Relaxed structures: amorphous SiO2/HfO2 with an oxide layer of 75% Yb and 25% P

Each slab has the added oxide between SiO2 below and HfO2 above. Learned potentials melted, quenched and relaxed it. DFT then relaxed only its middle, for up to 12 steps.

A slab (Hf24O110P2Si24Yb6), relaxed in r2SCAN:
166
Lattice="10.5 0 0 0 10.5 0 0 0 29" pbc="T T F"
O 4.976 3.59 5.093
O 7.311 4.863 5.144
O 5.118 6.359 5.153
O 6.064 8.851 5.205
O 5.819 0.955 5.294
O 8.28 0.032 5.425
O 8.697 2.614 5.399
O 0.345 1.408 5.471
O 3.318 1.573 5.571
Si 5.746 4.946 5.609
Si 4.845 2.131 5.845
O 3.46 8.271 5.808
Si 6.719 10.214 5.83
O 9.864 5.05 5.902
Si 5.002 7.804 5.883
Si 9.296 1.217 5.975
Si 8.514 4.124 5.956
Si 1.825 1.175 6.149
O 1.703 10.051 6.154
O 1.164 7.209 6.36
Si 2.095 8.552 6.635
Si 0.31 5.913 6.934
O 5.679 4.941 7.242
O 1.847 2.175 7.437
O 5.481 2.404 7.355
O 7.958 3.794 7.453
O 5.318 7.782 7.482
O 6.62 9.999 7.467
O 9.252 0.925 7.604
O 1.253 4.799 7.666
Si 6.4 3.652 7.926
O 9.771 6.56 7.959
O 2.117 8.838 8.233
Si 1.799 3.466 8.415
Si 5.643 9.071 8.416
O 8.858 8.914 8.633
O 4.357 10.012 8.734
Si 8.449 10.47 8.655
O 3.223 4.085 8.945
Si 9.617 7.597 9.234
O 6.255 3.487 9.514
O 6.524 6.02 9.604
O 0.943 2.933 9.673
Si 2.108 8.09 9.721
O 6.42 8.592 9.731
O 7.911 0.584 9.962
O 2.696 6.548 9.966
O 0.51 7.922 9.968
O 2.967 1.382 10.306
Si 3.191 5.002 10.306
Si 3.85 10.49 10.297
O 8.617 7.2 10.441
Si 6.135 4.742 10.525
Si 6.997 7.277 10.485
O 2.86 9.181 10.649
Si 1.893 2.468 10.951
O 4.629 5.062 11.02
O 5.136 0.144 11.193
O 2.421 4.016 11.368
O 7.101 4.617 11.758
O 6.39 7.162 11.969
Yb 6.996 0.683 12.058
O 1.131 1.819 12.154
O 8.268 2.428 12.608
O 8.931 10.406 13.061
Yb 10.053 1.698 13.422
Hf 7.642 4.042 13.534
Si 6.68 7.112 13.584
O 5.924 1.267 13.724
O 7.269 8.627 13.713
O 5.458 3.816 13.904
Si 8.799 9.147 14.026
O 7.79 6.026 14.126
O 9.884 8.024 14.164
O 9.801 4.021 14.298
O 1.81 4.28 14.267
Yb 3.793 5.122 14.361
O 5.337 6.766 14.438
Si 5.723 2.409 14.798
P 0.563 4.445 15.087
O 7.248 2.993 15.305
O 10.353 1.246 15.42
O 0.493 5.887 15.632
O 3.128 6.926 15.671
O 8.577 9.482 15.715
O 6.14 10.123 15.874
Yb 9.218 7.117 16.015
O 4.81 2.125 16.096
O 4.174 4.682 16.325
O 0.631 3.567 16.366
O 7.016 7.72 16.356
P 7.209 9.256 16.43
Hf 4.945 6.855 16.629
Si 0.081 2.037 16.756
Hf 1.762 6.931 17.116
Yb 7.665 3.847 17.216
O 9 5.502 17.462
O 10.483 7.977 17.532
O 9.2 2.31 17.646
Yb 5.455 0.612 17.691
O 6.115 5.431 17.694
O 4.874 8.574 17.663
O 1.129 1.452 17.802
O 2.276 8.698 17.933
O 7.438 9.652 17.904
Hf 4.446 3.479 17.957
O 6.265 2.553 18.171
O 3.551 6.36 18.21
O 3.765 1.614 18.436
O 1.063 5.71 18.643
O 2.627 3.669 19.161
Hf 9.623 5.651 19.339
Hf 0.843 8.943 19.33
Hf 3.812 8.742 19.39
Hf 2.062 1.712 19.482
O 7.91 4.237 19.499
Hf 6.468 5.667 19.626
O 7.796 7.185 19.575
Hf 8.954 2.06 19.667
Hf 2.747 5.58 19.815
O 5.35 10.144 19.805
O 2.435 10.271 19.811
O 4.926 4.351 19.938
Hf 7.182 9.172 19.905
O 7.829 0.501 20.015
O 10.485 0.6 20.018
O 10.315 3.72 20.111
O 5.24 7.361 20.161
O 10.25 7.452 20.16
O 2.285 7.573 20.185
O 3.724 2.113 21.711
O 8.975 2.108 21.711
O 3.726 5.605 21.706
O 8.973 5.611 21.706
O 3.723 9.122 21.703
O 8.972 9.121 21.702
O 0.999 2.111 21.91
O 6.249 2.107 21.9
O 0.996 5.608 21.903
O 6.247 5.604 21.907
O 0.997 9.112 21.9
O 6.246 9.107 21.903
Hf 5.13 0.358 22.192
Hf 10.38 0.361 22.195
Hf 5.131 3.854 22.197
Hf 10.383 3.857 22.198
Hf 5.136 7.356 22.193
Hf 10.384 7.361 22.19
Hf 2.467 2.109 23.297
Hf 7.714 2.105 23.293
Hf 2.469 5.608 23.289
Hf 7.719 5.604 23.292
Hf 2.468 9.112 23.287
Hf 7.719 9.109 23.289
O 1.315 0.358 23.721
O 3.757 0.361 23.666
O 6.563 0.358 23.718
O 9.006 0.357 23.667
O 1.318 3.862 23.724
O 3.759 3.859 23.67
O 6.566 3.853 23.722
O 9.006 3.86 23.666
O 1.321 7.36 23.712
O 3.76 7.361 23.659
O 6.572 7.356 23.718
O 9.011 7.362 23.659

A slab (Hf24O110P2Si24Yb6), relaxed in r2SCAN:
166
Lattice="10.5 0 0 0 10.5 0 0 0 30" pbc="T T F"
O 4.485 0.013 5.042
O 4.401 7.62 5.105
O 4.502 2.638 5.589
Si 3.951 9.093 5.641
O 2.312 8.982 5.683
O 3.802 5.15 5.784
Si 5.057 1.201 6.039
O 6.688 1.162 6.204
O 2.048 3.235 6.417
Si 3.596 3.694 6.433
Si 4.222 6.594 6.386
O 0.42 6.954 6.819
Si 1.615 8.083 6.892
O 10.227 4.294 7.042
O 8.996 0.065 7.091
O 5.656 6.439 7.128
O 4.698 9.013 7.105
O 8.428 6.353 7.318
O 2.917 7.122 7.301
Si 7.608 0.792 7.52
Si 0.862 3.185 7.517
O 4.47 0.941 7.557
Si 9.959 5.845 7.558
O 0.477 1.61 7.7
O 0.916 9.347 7.693
Si 10.395 0.1 7.954
O 4.059 3.789 7.98
Si 6.963 6.134 8.02
O 6.933 4.547 8.311
Si 5.059 10.08 8.253
O 8.03 2.126 8.392
O 6.671 10.283 8.419
O 1.39 3.783 8.944
Si 7.192 3.232 9.202
O 10.166 5.727 9.172
O 6.711 6.965 9.36
O 5.787 2.495 9.474
Si 4.337 3.203 9.482
O 10.033 10.387 9.502
O 4.317 10.042 9.684
O 3.28 2.043 9.889
Si 0.671 4.77 10.036
O 0.734 8.062 10.193
O 8.487 8.497 10.314
Si 9.988 9.062 10.41
Si 3.502 0.604 10.63
O 7.898 3.577 10.603
O 4.561 4.306 10.725
O 1.717 5.73 10.813
Si 7.324 7.469 10.758
O 3.382 7.753 10.972
O 10.407 3.901 11.165
Si 1.8 7.315 11.203
O 2.186 0 11.272
O 6.009 8.069 11.575
O 9.201 1.573 11.668
Si 9.048 3.179 11.676
O 7.95 6.332 11.671
O 4.448 0.998 11.931
O 10.103 9.608 11.94
Si 4.537 7.639 12.085
Si 4.72 4.524 12.345
Si 9.207 0.295 12.633
O 4.483 6.11 12.655
O 1.489 7.756 12.702
O 3.707 3.407 13.001
O 7.764 10.235 12.975
Yb 1.494 9.852 13.113
Si 3.99 1.814 13.242
O 8.653 3.625 13.183
O 6.077 4.282 13.291
O 4.302 8.683 13.41
Yb 7.912 5.567 13.52
O 10.28 0.52 13.857
O 2.838 1.171 14.184
O 5.348 1.672 14.18
Yb 6.507 10.307 14.535
O 8.214 7.335 14.663
Hf 6.777 3.028 14.911
Si 3.703 8.793 14.934
O 2.108 8.946 15.102
O 7.765 1.357 15.254
O 0.115 2.974 15.571
O 1.145 5.365 15.592
O 7.802 4.609 15.671
O 4.514 10.012 15.717
Yb 9.755 0.993 15.796
O 4.066 7.525 15.883
O 9.072 9.338 15.891
P 8.208 8.105 15.959
O 6.732 8.644 16.16
Yb 3.693 1.653 16.284
P 0.833 4.064 16.32
O 5.686 2.69 16.509
Yb 1.869 7.183 16.553
O 2.176 3.437 16.873
O 8.535 7.14 17.139
Hf 5.012 8.59 17.442
O 10.488 4.485 17.572
Hf 8.42 4.842 17.557
O 10.426 0.51 17.785
O 2.633 0.58 17.841
O 3.008 5.998 17.879
O 8.228 2.697 17.988
O 0.4 8.086 18.017
O 6.486 4.785 18.161
O 3.087 8.557 18.18
O 4.16 2.632 18.393
O 5.321 10.327 18.443
Hf 6.251 2.87 18.647
Hf 2.764 4.251 18.771
O 8.021 9.546 18.766
Hf 1.329 9.724 18.791
O 5.534 7.487 18.987
Hf 9.028 0.998 19.111
Hf 9.194 7.913 19.218
O 8.386 5.978 19.311
Hf 3.827 0.889 19.455
Hf 3.189 7.06 19.721
O 7.068 1.224 19.947
O 4.317 4.964 19.991
O 1.635 5.684 19.977
Hf 6.445 5.774 20.082
O 10.158 9.733 20.101
Hf 6.551 9.664 20.194
O 10.029 2.095 20.275
O 2.255 3.153 20.349
O 6.745 3.734 20.419
O 1.859 8.384 20.372
O 2.18 0.477 20.561
O 4.729 2.113 20.827
O 7.548 8.025 20.808
O 4.673 10.05 20.903
O 10.019 7.247 21.091
O 4.332 7.272 21.379
Hf 0.994 2.074 21.57
Hf 3.76 3.759 21.776
Hf 6.483 2.095 21.924
Hf 0.754 5.659 21.914
Hf 0.596 9.019 21.948
O 7.033 5.838 22.014
O 7.265 10.483 22.119
O 2.721 5.353 22.264
Hf 3.624 0.262 22.499
O 0.314 3.687 22.545
O 0.273 0.519 22.641
Hf 8.486 7.305 22.58
O 2.872 2.19 22.671
O 8.294 2.394 22.837
O 5.506 3.814 22.773
O 2.339 9.317 22.802
O 1.252 7.228 23.05
Hf 3.344 7.386 23.054
O 9.429 8.985 23.197
O 5.34 1.005 23.323
O 9.55 5.727 23.286
Hf 6.38 9.57 23.736
Hf 9.062 0.643 23.757
Hf 6.148 5.527 23.796
O 4.46 9.119 23.754
O 6.946 7.598 23.906
Hf 9.186 3.77 23.971
O 4.394 6.259 24.298
O 7.532 4.529 24.77
O 9.785 2.114 24.875
O 7.62 10.451 24.926

A slab (Hf24O110P2Si24Yb6), relaxed in r2SCAN:
166
Lattice="10.5 0 0 0 10.5 0 0 0 30" pbc="T T F"
O 0.985 2.749 5.482
O 1.237 5.369 5.609
O 4.037 5.784 5.68
O 2.299 7.861 5.834
O 2.121 0.061 5.856
O 10.129 0.573 5.857
O 9.185 4.072 6.065
Si 1.067 1.28 6.191
O 7.373 2.01 6.244
Si 0.334 4.105 6.18
O 6.572 4.59 6.168
Si 2.515 6.272 6.157
O 6.233 7.219 6.228
O 8.583 8.67 6.162
Si 5.492 5.781 6.494
Si 7.741 3.559 6.696
Si 1.964 9.177 6.731
O 6.373 9.893 6.701
Si 9.562 9.841 6.77
Si 7.108 8.425 6.861
Si 7.122 0.737 7.26
O 0.416 9.106 7.281
O 8.574 0.166 7.787
O 1.441 1.63 7.76
O 0.587 4.054 7.78
O 2.531 6.176 7.775
O 5.068 5.57 8.055
O 2.905 9.26 8.057
O 3.155 3.699 8.325
O 7.752 3.458 8.352
O 7.347 8.009 8.42
O 6.284 1.317 8.516
Si 1.657 3.068 8.497
Si 3.575 5.255 8.609
O 8.153 5.883 9.117
Si 8.354 7.404 9.534
O 9.942 7.853 9.497
Si 2.848 9.905 9.498
Si 8.232 4.388 9.619
O 4.162 0.174 9.911
Si 5.814 0.659 9.928
O 1.157 2.676 10.016
O 3.448 5.651 10.146
O 9.746 4.308 10.217
O 1.52 9.612 10.264
O 6.738 9.916 10.269
Si 0.082 8.752 10.735
O 7.222 4.064 10.843
O 8.869 2.066 10.853
Si 10.294 2.956 10.948
O 6.039 1.773 11.042
O 7.846 7.809 11.023
O 9.426 9.861 10.982
Si 7.868 9.425 11.382
Si 7.39 2.571 11.486
Si 3.368 5.584 11.778
O 0.512 7.92 11.997
O 3.895 7.072 12.277
O 4.027 4.26 12.385
O 1.845 5.413 12.353
O 0.221 3.061 12.498
O 7.516 9.963 12.799
O 7.511 2.559 13.065
Yb 2.402 3.585 13.536
O 3.412 9.435 13.486
Yb 0.73 6.677 13.655
Si 3.894 7.894 13.684
Yb 9.151 3.36 14.131
O 2.574 1.375 14.168
O 5.236 0.711 14.394
Si 3.75 0.236 14.477
Yb 7.327 0.652 14.497
O 7.852 7.199 14.494
O 5.258 7.813 14.485
O 2.698 7.136 14.619
O 0.305 4.712 14.748
O 9.501 1.484 14.758
O 10.209 8.042 14.949
O 3.048 4.569 15.262
Yb 0.833 0.979 15.424
P 8.768 8.059 15.396
O 8.193 9.447 15.596
O 7.16 2.563 15.714
Si 2.978 6.025 15.897
Hf 6.287 6.995 15.951
O 3.403 10.178 16.007
O 6.511 4.974 16.065
O 8.83 4.205 16.273
P 7.326 3.791 16.556
O 4.332 6.521 16.629
O 8.563 7.225 16.729
O 1.131 2.622 16.839
Hf 0.279 4.492 16.806
O 1.578 6.14 16.772
O 0.958 10.031 16.863
Si 2.486 9.863 17.293
O 6.359 8.092 17.631
O 7.152 3.498 18.046
O 2.782 8.494 18.122
O 2.693 0.541 18.476
O 10.22 5.691 18.459
O 6.72 0.786 18.646
O 9.904 3.199 18.627
Hf 8.086 7.338 18.75
O 9.857 0.668 18.797
Hf 1.024 1.863 18.846
O 6.535 5.962 18.796
Yb 4.683 7.156 18.752
O 2.906 5.927 18.922
O 9.967 8.219 18.862
Hf 1.221 7.139 18.951
Hf 8.231 1.946 19.096
O 1.514 3.456 19.934
O 4.771 3.566 19.901
O 7.887 8.837 20.046
O 4.72 8.889 19.977
Hf 6.41 4.611 20.207
Hf 9.916 4.65 20.201
Hf 9.937 9.729 20.21
Hf 6.305 10.183 20.188
Hf 3.164 4.589 20.308
O 1.369 8.74 20.318
Hf 3.033 9.986 20.26
O 8.123 3.463 20.46
O 8.416 6.056 20.534
O 1.193 0.776 20.644
O 1.031 6.009 20.688
O 4.765 5.996 20.745
O 4.613 0.759 20.765
O 8.214 0.756 20.756
O 2.942 4.852 22.331
O 6.452 4.857 22.327
O 9.949 4.857 22.334
O 2.944 10.101 22.329
O 6.454 10.104 22.327
O 9.955 10.103 22.323
O 2.947 2.125 22.529
O 6.45 2.128 22.519
O 9.948 2.131 22.521
O 2.957 7.377 22.526
O 6.457 7.38 22.518
O 9.96 7.378 22.526
Hf 1.196 1.01 22.812
Hf 4.7 1.013 22.815
Hf 8.201 1.013 22.808
Hf 1.206 6.261 22.82
Hf 4.706 6.264 22.813
Hf 8.206 6.264 22.814
Hf 2.948 3.596 23.915
Hf 6.451 3.598 23.909
Hf 9.948 3.597 23.914
Hf 2.958 8.846 23.915
Hf 6.459 8.846 23.91
Hf 9.959 8.849 23.91
O 1.194 2.444 24.341
O 4.702 2.448 24.34
O 8.198 2.447 24.337
O 1.2 4.886 24.291
O 4.699 4.888 24.281
O 8.197 4.889 24.286
O 1.211 7.693 24.347
O 4.712 7.696 24.341
O 8.206 7.697 24.339
O 1.201 10.135 24.284
O 4.703 10.137 24.283
O 8.21 10.137 24.278

A slab (Hf24O110P2Si24Yb6), relaxed in r2SCAN:
166
Lattice="10.5 0 0 0 10.5 0 0 0 29" pbc="T T F"
O 5.09 1.649 5.191
O 2.459 2.173 5.206
O 3.092 10.142 5.173
O 7.808 2.2 5.456
O 2.63 7.328 5.48
Si 3.602 1.123 5.676
O 6.095 4.151 5.717
O 10.441 2.784 5.771
O 9.418 0.23 5.934
Si 6.279 2.517 5.908
O 2.141 4.635 5.864
O 0.182 6.115 5.926
Si 3.26 8.761 6.024
Si 1.507 3.139 6.103
Si 9.194 1.832 6.232
O 4.846 8.746 6.247
Si 1.749 6.162 6.256
O 8.343 5.433 6.363
O 9.32 8.074 6.491
Si 6.777 5.261 6.708
O 6.265 6.781 6.663
O 7.219 9.412 6.786
Si 9.443 6.507 6.862
Si 8.832 9.543 6.887
Si 6.088 8.315 7.153
O 3.617 1.126 7.307
O 6.202 2.205 7.506
O 2.619 8.9 7.501
O 1.699 2.822 7.698
O 8.988 1.961 7.857
O 1.749 6.509 7.864
O 6.53 4.688 8.208
Si 3.077 2.262 8.334
O 4.138 3.494 8.434
O 9.324 9.931 8.385
O 9.465 6.393 8.494
Si 5.746 3.326 8.585
Si 2.61 7.685 8.576
O 5.972 8.357 8.786
O 3.969 6.852 8.89
Si 9.222 0.878 9.112
O 2.736 1.848 9.802
Si 5.198 7.338 9.789
O 2.349 8.481 10.015
O 0.04 1.084 10.061
O 6.094 2.827 10.059
Si 9.344 6.099 10.056
O 8 0.77 10.167
O 5.737 6.006 10.441
O 8.076 5.254 10.6
O 0.097 5.442 10.921
O 9.395 7.491 10.929
O 4.699 8.198 11.113
O 3.688 0.116 11.202
Si 3.322 9.083 11.186
Si 3.095 1.625 11.338
Si 6.821 5.557 11.582
Si 0.315 0.945 11.676
Si 5.859 2.765 11.659
Si 7.966 0.606 11.797
O 4.27 2.544 11.919
Si 10.303 6.63 12.05
O 1.668 1.746 12.096
O 0.697 9.899 12.075
O 6.809 1.634 12.3
O 6.323 4.183 12.274
O 9.386 1.333 12.369
O 1.177 7.343 12.428
O 7.882 9.687 12.464
O 6.746 6.718 12.692
O 2.981 8.832 12.804
Si 1.335 8.798 13.066
O 9.432 6.514 13.371
Yb 4.761 7.334 13.363
O 3.921 5.438 13.665
Yb 7.963 8.182 14.013
O 9.75 3.633 14.405
O 1.539 5.39 14.54
O 5.938 8.416 14.553
O 0.779 8.857 14.577
O 5.261 1.257 14.651
O 0.08 0.722 14.826
Yb 8.786 1.944 14.782
P 2.995 5.338 14.894
Yb 10.02 5.418 15.2
O 3.388 4.029 15.619
P 0.722 10.123 15.61
O 7.943 10.318 15.59
O 3.329 6.653 15.696
Yb 5.8 10.118 15.734
Yb 5.322 2.839 15.774
O 8.546 7.11 15.77
O 7.402 3.266 15.873
O 2.186 10.39 15.894
O 10.39 9.656 16.818
O 4.541 9.336 17.298
O 6.607 1.366 17.424
O 9.272 1.842 17.357
O 4.131 1.888 17.412
O 9.365 5.127 17.381
O 1.572 5.261 17.529
Hf 8.225 0.072 17.623
O 6.809 5.28 17.597
O 7.15 8.757 17.62
O 1.627 1.846 17.703
Hf 8.108 3.552 17.738
O 4.099 5.172 17.732
Hf 8.054 6.881 17.65
Hf 2.93 6.862 17.786
O 2.053 8.688 17.833
Hf 2.941 0.099 17.859
Hf 2.888 3.526 17.955
O 9.711 7.228 18.781
Hf 0.176 1.769 19.047
Hf 0.238 5.265 19.036
Hf 5.621 8.875 19.045
Hf 5.49 1.715 19.118
Hf 5.506 5.293 19.126
O 4.426 7.186 19.089
Hf 0.467 8.817 19.055
O 9.644 10.421 19.129
O 9.627 3.514 19.256
O 4.336 0.075 19.406
O 4.349 3.434 19.398
O 6.889 3.434 19.41
O 6.942 0.035 19.523
O 1.644 0.057 19.514
O 1.615 3.622 19.541
O 1.637 6.905 19.528
O 6.901 6.994 19.535
O 0.509 1.773 21.163
O 5.758 1.768 21.175
O 0.504 5.269 21.164
O 5.754 5.263 21.177
O 0.506 8.771 21.165
O 5.755 8.759 21.177
O 3.038 1.768 21.359
O 8.287 1.766 21.369
O 3.034 5.272 21.361
O 8.281 5.263 21.377
O 3.036 8.771 21.361
O 8.284 8.765 21.372
Hf 1.921 0.02 21.645
Hf 1.921 3.519 21.642
Hf 1.92 7.02 21.645
Hf 7.173 0.015 21.659
Hf 7.17 3.513 21.664
Hf 7.17 7.014 21.663
Hf 4.504 1.766 22.756
Hf 9.762 1.767 22.754
Hf 4.503 5.267 22.757
Hf 9.761 5.264 22.756
Hf 4.503 8.767 22.757
Hf 9.76 8.766 22.755
O 0.555 0.022 23.12
O 5.799 0.016 23.126
O 0.557 3.519 23.121
O 5.8 3.513 23.136
O 0.556 7.018 23.122
O 5.801 7.012 23.136
O 3.357 0.018 23.18
O 8.614 0.018 23.185
O 3.357 3.519 23.172
O 8.614 3.513 23.189
O 3.357 7.021 23.177
O 8.616 7.018 23.185

A slab (Hf24O110P2Si24Yb6), relaxed in r2SCAN:
166
Lattice="10.5 0 0 0 10.5 0 0 0 29" pbc="T T F"
O 4.387 8.602 5.078
O 2.157 7.042 5.218
O 7.006 9.18 5.244
O 1.742 9.541 5.296
O 4.971 0.527 5.489
O 9.665 8.575 5.506
Si 2.89 8.423 5.654
Si 5.517 9.542 5.795
O 5.868 2.868 5.933
O 10.315 5.756 5.898
O 10.125 0.453 6.026
O 2.182 4.626 5.958
O 7.888 6.806 6.002
O 8.047 4.34 6.103
Si 8.16 8.385 6.077
Si 0.329 9.527 6.116
O 3.144 2.26 6.241
Si 1.388 6 6.196
Si 4.702 1.822 6.4
O 0.4 2.81 6.417
Si 8.85 5.644 6.567
Si 1.938 3.24 6.721
Si 7.188 3.207 6.825
Si 9.874 1.693 6.998
O 8.286 2.009 6.98
O 3.113 8.473 7.271
O 5.635 9.435 7.408
O 1.496 6.551 7.727
O 8.072 8.752 7.671
O 0.643 9.047 7.654
O 4.987 1.571 7.992
O 8.966 5.626 8.19
Si 1.843 8.073 8.195
O 1.97 3.516 8.306
O 6.578 3.609 8.294
O 10.328 1.296 8.483
Si 6.776 9.222 8.535
Si 5.43 2.711 9.069
O 7.23 0.064 9.323
O 6.37 8.101 9.626
Si 2.528 3.039 9.721
O 4.111 3.509 9.655
Si 9.189 6.054 9.758
O 1.915 8.186 9.794
Si 0.477 1.042 9.929
O 2.061 1.483 9.89
O 9.801 7.565 9.979
O 0.149 10.023 10.227
O 7.664 5.922 10.272
O 5.813 1.94 10.404
O 10.236 5.162 10.641
Si 0.476 8.503 10.593
Si 6.799 0.715 10.736
Si 6.597 7.02 10.835
O 1.955 3.842 10.979
O 10.248 1.922 11.101
O 5.127 6.434 11.298
O 7.911 1.61 11.487
O 6.193 10.046 11.632
Si 0.956 4.957 11.717
O 2.138 6.075 11.855
Yb 3.958 4.792 12.132
O 0.862 8.434 12.139
P 9.25 1.493 12.251
O 7.23 7.417 12.273
O 3.824 2.696 12.614
Yb 3.029 7.933 12.586
O 3.828 10.471 12.553
O 9.399 0.063 12.672
O 1.515 1.051 12.986
Si 3.065 1.339 13.148
Si 5.385 10.104 13.056
O 0.526 4.482 13.182
O 9.263 2.486 13.367
O 5.769 4.603 13.357
Hf 5.99 6.594 13.607
O 5.117 8.591 13.603
Yb 0.577 9.818 13.773
O 6.034 0.761 13.926
O 3.941 6.423 13.864
Yb 5.4 2.703 14.344
O 2.301 8.667 14.396
O 3.472 1.508 14.705
Hf 0.015 3.421 14.851
O 6.656 6.747 15.435
O 0.253 1.485 15.535
Yb 3.685 7.906 15.743
O 10.153 9.604 15.728
O 9.057 3.979 15.99
O 1.421 4.078 16.078
O 5.176 2.718 16.406
O 4.783 9.573 16.37
P 0.274 0.274 16.471
Yb 3.82 0.972 16.663
O 1.733 0.006 16.876
Si 6.633 6.672 17.045
O 5.09 7.102 17.477
O 3.642 5.038 17.597
O 6.902 5.163 17.566
O 7.419 7.969 17.685
O 9.928 0.488 17.758
Hf 8.709 4.003 17.928
O 2.887 8.268 17.882
Hf 1.903 4.039 17.965
O 3.294 2.524 18.217
O 0.05 3.013 18.202
Hf 5.233 3.741 18.205
O 7.114 2.726 18.263
O 0.218 8.44 18.318
Hf 5.422 9.08 18.253
Hf 8.767 9.296 18.602
O 6.95 10.338 18.607
O 4.277 0.134 18.713
O 9.519 5.627 18.659
Si 1.72 9.049 18.742
O 1.762 5.668 19.23
Hf 3.793 6.474 19.213
O 1.653 0.099 19.407
Hf 10.488 1.623 19.646
O 5.067 5.122 19.648
Hf 7.198 1.485 19.806
Hf 0.082 6.8 19.761
Hf 3.347 1.338 19.918
O 4.967 8.087 19.927
O 8.925 0.337 19.955
O 5.235 2.344 20.026
O 8.807 2.84 20.076
O 1.799 8.109 20.126
O 8.931 8.065 20.099
O 1.735 2.644 20.152
O 0.01 4.591 21.72
O 3.51 4.592 21.722
O 7.012 4.589 21.721
O 0.018 9.843 21.716
O 3.517 9.838 21.717
O 7.012 9.841 21.719
O 0.011 2.066 21.914
O 3.513 2.064 21.907
O 7.009 2.063 21.912
O 0.007 7.315 21.915
O 3.511 7.313 21.918
O 7.015 7.311 21.909
Hf 1.762 3.181 22.2
Hf 5.26 3.183 22.202
Hf 8.759 3.181 22.203
Hf 1.76 8.429 22.2
Hf 5.264 8.429 22.201
Hf 8.761 8.431 22.2
Hf 0.013 0.594 23.301
Hf 3.514 0.593 23.299
Hf 7.01 0.596 23.303
Hf 0.006 5.843 23.306
Hf 3.508 5.843 23.307
Hf 7.011 5.845 23.304
O 1.765 1.739 23.724
O 5.259 1.744 23.73
O 8.759 1.744 23.73
O 1.759 4.548 23.676
O 5.258 4.551 23.677
O 8.759 4.551 23.676
O 1.755 6.99 23.73
O 5.264 6.992 23.728
O 8.757 6.995 23.735
O 1.766 9.798 23.671
O 5.265 9.8 23.674
O 8.765 9.804 23.668
